Relaxed structures: Ba4Hg2AsP3

The P and As atoms of Ba4Hg2AsP3 were arranged in different patterns on the sites that they share. All patterns used one cell of 20 atoms with 8 of these sites, and the atoms and the lattice relaxed.

Ba4Hg2AsP3 (P1), Cm order with 44% unlike pairs, relaxed in HSE06 (VASP):
20
Lattice="-2.2496 -8.5877 -0.0172 8.9966 0.0004 -0.0003 -4.4986 0.0159 8.0363" pbc="T T T"
Ba 0 -0.681 0.036
Ba 4.499 -0.681 0.035
Hg 0 -6.884 1.205
Hg 4.498 -6.884 1.205
P -2.249 -5.643 1.867
P 2.249 -5.643 1.867
P 2.249 -1.058 2.456
P 6.747 -1.058 2.456
Ba -0.001 -3.516 2.795
Ba 4.498 -3.515 2.795
Ba -2.25 -7.941 3.988
Ba 2.248 -7.941 3.988
Hg -2.249 -1.694 5.191
Hg 2.249 -1.694 5.191
P 0 -2.914 5.884
P 4.498 -2.914 5.884
As -4.499 -7.505 6.435
As 0 -7.504 6.435
Ba -2.25 -5.028 6.803
Ba 2.249 -5.028 6.803

Ba4Hg2AsP3 (P1), Cm order with 44% unlike pairs, relaxed in PBEsol (VASP) (doubtful: it relaxed to a cell whose proportions differ from the given one's by over 8%):
20
Lattice="-2.2297 -8.4234 -0.023 8.9171 0.0004 0 -4.4586 0.0211 7.9453" pbc="T T T"
Ba 0 -0.685 0.036
Ba 4.459 -0.685 0.036
Hg 0 -6.788 1.218
Hg 4.458 -6.788 1.218
P -2.23 -5.512 1.836
P 2.229 -5.512 1.836
P 2.229 -1.023 2.415
P 6.688 -1.023 2.415
Ba -0.001 -3.453 2.75
Ba 4.458 -3.453 2.75
Ba -2.23 -7.77 3.942
Ba 2.229 -7.77 3.942
Hg -2.229 -1.636 5.146
Hg 2.229 -1.636 5.146
P 0 -2.874 5.805
P 4.458 -2.873 5.805
As -4.459 -7.357 6.35
As 0 -7.357 6.35
Ba -2.229 -4.921 6.719
Ba 2.229 -4.921 6.719

Ba4Hg2AsP3 (started in P1), Cm order with 44% unlike pairs, relaxed in r2SCAN (VASP):
{"group": "Cm", "cell": {"a": 17.362, "b": 4.511, "c": 8.01, "beta": 90.15}, "sites": [["As", "2a", 0.0636, 0.5, 0.1985], ["Ba", "2a", 0.0355, 0, 0.5011], ["Ba", "2a", 0.2068, 0, 0.1532], ["Ba", "2a", 0.2948, 0.5, 0.6516], ["Ba", "2a", 0.4619, 0.5, 0.9937], ["Hg", "2a", 0.1027, 0.5, 0.8535], ["Hg", "2a", 0.3982, 0, 0.3568], ["P", "2a", 0.171, 0, 0.7625], ["P", "2a", 0.3298, 0.5, 0.2626], ["P", "2a", 0.4356, 0, 0.6939]]}

Ba4Hg2AsP3 (P1), P1 order with 44% unlike pairs, relaxed in PBEsol (VASP) (doubtful: it relaxed to a cell whose proportions differ from the given one's by over 8%):
20
Lattice="-2.2333 -8.4484 0.0014 8.9337 -0.0001 -0.0001 -4.467 -0.0433 7.9076" pbc="T T T"
Ba 0.016 -0.665 0.001
Ba 4.45 -0.626 0.015
Hg -0.013 -6.826 1.206
Hg 4.48 -6.803 1.166
P 2.232 -5.568 1.806
P -2.232 -5.562 1.861
As 6.696 -1.065 2.377
P 2.239 -1.029 2.41
Ba 0.026 -3.489 2.683
Ba 4.441 -3.487 2.711
Ba -2.217 -7.824 3.985
Ba 2.218 -7.776 3.971
Hg 2.277 -1.651 5.145
Hg -2.277 -1.657 5.162
As 0.003 -2.996 5.81
P 4.463 -2.96 5.787
P -4.478 -7.478 6.355
P 0.01 -7.47 6.364
Ba -2.268 -5.07 6.658
Ba 2.268 -5.058 6.709

Ba4Hg2AsP3 (P1), P1 order with 44% unlike pairs, relaxed in r2SCAN (VASP):
20
Lattice="-2.2534 -8.8164 -0.0141 9.0174 -0.001 -0.0002 -4.5088 -0.0301 7.9292" pbc="T T T"
Ba 0.025 -0.623 0.009
Ba 4.481 -0.572 0.035
Hg 4.525 -6.981 1.087
Hg -0.015 -6.934 1.077
P -2.252 -5.834 1.93
P 2.253 -5.838 1.885
P 2.258 -1.166 2.432
As 6.761 -1.149 2.381
Ba 0.02 -3.637 2.693
Ba 4.49 -3.645 2.686
Ba -2.228 -8.233 4.005
Ba 2.231 -8.189 3.992
Hg 2.302 -1.903 5.027
Hg -2.301 -1.895 5.06
As 0.002 -3.064 5.913
P 4.507 -3.051 5.869
P -4.519 -7.693 6.377
P 0.01 -7.696 6.395
Ba -2.275 -5.274 6.665
Ba 2.274 -5.26 6.704

Ba4Hg2AsP3 (P1), P1 order with 38% unlike pairs, relaxed in HSE06 (VASP):
20
Lattice="-2.2523 -8.661 -0.0227 9.0066 0.0006 -0.0012 -4.5044 -0.0227 7.9773" pbc="T T T"
Ba 0.019 -0.675 0.023
Ba 4.486 -0.629 0.045
Hg 4.514 -6.902 1.146
Hg -0.013 -6.936 1.152
P 2.249 -5.718 1.849
P -2.251 -5.717 1.88
P 2.252 -1.074 2.443
P 6.753 -1.098 2.433
Ba 0.006 -3.564 2.724
Ba 4.494 -3.546 2.718
Ba -2.28 -8.057 3.974
Ba 2.279 -8.021 3.964
Hg -2.288 -1.785 5.099
Hg 2.287 -1.729 5.126
P 4.5 -2.979 5.841
As 0.002 -3.02 5.892
P -4.513 -7.62 6.426
As 0.007 -7.604 6.371
Ba -2.307 -5.166 6.719
Ba 2.304 -5.155 6.741

Ba4Hg2AsP3 (P1), P1 order with 38% unlike pairs, relaxed in PBEsol (VASP) (doubtful: it relaxed to a cell whose proportions differ from the given one's by over 8%):
20
Lattice="-2.2334 -8.4498 -0.0222 8.934 -0.0001 -0.0004 -4.4674 -0.0221 7.9052" pbc="T T T"
Ba 0.013 -0.685 0.02
Ba 4.454 -0.646 0.038
Hg -0.009 -6.829 1.197
Hg 4.476 -6.81 1.196
P -2.231 -5.554 1.839
P 2.231 -5.551 1.81
P 2.235 -1.027 2.402
P 6.699 -1.036 2.395
Ba 0.001 -3.476 2.685
Ba 4.465 -3.464 2.686
Ba -2.253 -7.831 3.938
Ba 2.254 -7.795 3.927
Hg -2.27 -1.654 5.118
Hg 2.27 -1.652 5.108
As 0.001 -2.981 5.808
P 4.466 -2.929 5.761
P -4.475 -7.47 6.344
As 0.007 -7.422 6.31
Ba -2.293 -5.038 6.655
Ba 2.293 -5.031 6.68

Ba4Hg2AsP3 (P1), P1 order with 38% unlike pairs, relaxed in r2SCAN (VASP):
20
Lattice="-2.2549 -8.8223 -0.0193 9.0161 0.0009 0.0007 -4.5074 -0.0267 7.9271" pbc="T T T"
Ba 0.021 -0.645 0.042
Ba 4.49 -0.591 0.068
Hg -0.016 -6.957 1.086
Hg 4.522 -6.921 1.08
P -2.254 -5.829 1.921
P 2.252 -5.835 1.889
P 2.254 -1.154 2.438
P 6.763 -1.194 2.419
Ba 0.012 -3.636 2.707
Ba 4.493 -3.617 2.687
Ba -2.29 -8.256 3.965
Ba 2.291 -8.221 3.956
Hg -2.292 -1.934 5.008
Hg 2.292 -1.837 5.056
As 0.002 -3.066 5.922
P 4.505 -3.032 5.862
As 0.009 -7.715 6.324
P -4.517 -7.703 6.391
Ba -2.305 -5.261 6.66
Ba 2.305 -5.243 6.681

Ba4Hg2AsP3 (P1), Cm order with 31% unlike pairs, relaxed in HSE06 (VASP):
20
Lattice="-2.2457 -8.8888 -0.003 8.9815 0.0003 -0.0015 -4.492 -0.0407 7.8757" pbc="T T T"
Ba 0 -0.583 0.061
Ba 4.491 -0.582 0.061
Hg 0 -6.958 1.054
Hg 4.49 -6.958 1.053
P -2.246 -5.89 1.913
P 2.245 -5.89 1.912
P 2.245 -1.177 2.429
P 6.735 -1.177 2.428
Ba 0 -3.641 2.641
Ba 4.49 -3.641 2.641
Ba -2.247 -8.306 3.971
Ba 2.244 -8.306 3.97
Hg -2.246 -1.929 4.975
Hg 2.245 -1.929 4.974
As -0.001 -3.1 5.893
As 4.49 -3.1 5.892
P -4.492 -7.781 6.365
P -0.002 -7.781 6.364
Ba -2.247 -5.358 6.618
Ba 2.244 -5.358 6.618

Ba4Hg2AsP3 (started in P1), Cm order with 31% unlike pairs, relaxed in PBEsol (VASP) (doubtful: it relaxed to a cell whose proportions differ from the given one's by over 8%):
{"group": "Cm", "cell": {"a": 16.968, "b": 4.472, "c": 7.863, "beta": 90.36}, "sites": [["As", "2a", 0.1756, 0, 0.2651], ["Ba", "2a", 0.0377, 0, 0.9958], ["Ba", "2a", 0.2038, 0, 0.6645], ["Ba", "2a", 0.3, 0.5, 0.1561], ["Ba", "2a", 0.4609, 0.5, 0.4979], ["Hg", "2a", 0.0951, 0.5, 0.3522], ["Hg", "2a", 0.403, 0, 0.8478], ["P", "2a", 0.0596, 0.5, 0.6956], ["P", "2a", 0.3285, 0.5, 0.7666], ["P", "2a", 0.441, 0, 0.195]]}

Ba4Hg2AsP3 (started in P1), Cm order with 31% unlike pairs, relaxed in r2SCAN (VASP):
{"group": "Cm", "cell": {"a": 17.963, "b": 4.503, "c": 7.836, "beta": 90.18}, "sites": [["As", "2a", 0.3274, 0.5, 0.753], ["Ba", "2a", 0.0324, 0, 0.5058], ["Ba", "2a", 0.2006, 0, 0.8381], ["Ba", "2a", 0.2958, 0.5, 0.3334], ["Ba", "2a", 0.4687, 0.5, 0.0086], ["Hg", "2a", 0.1111, 0.5, 0.1332], ["Hg", "2a", 0.3903, 0, 0.6293], ["P", "2a", 0.066, 0.5, 0.8077], ["P", "2a", 0.1693, 0, 0.2473], ["P", "2a", 0.433, 0, 0.307]]}
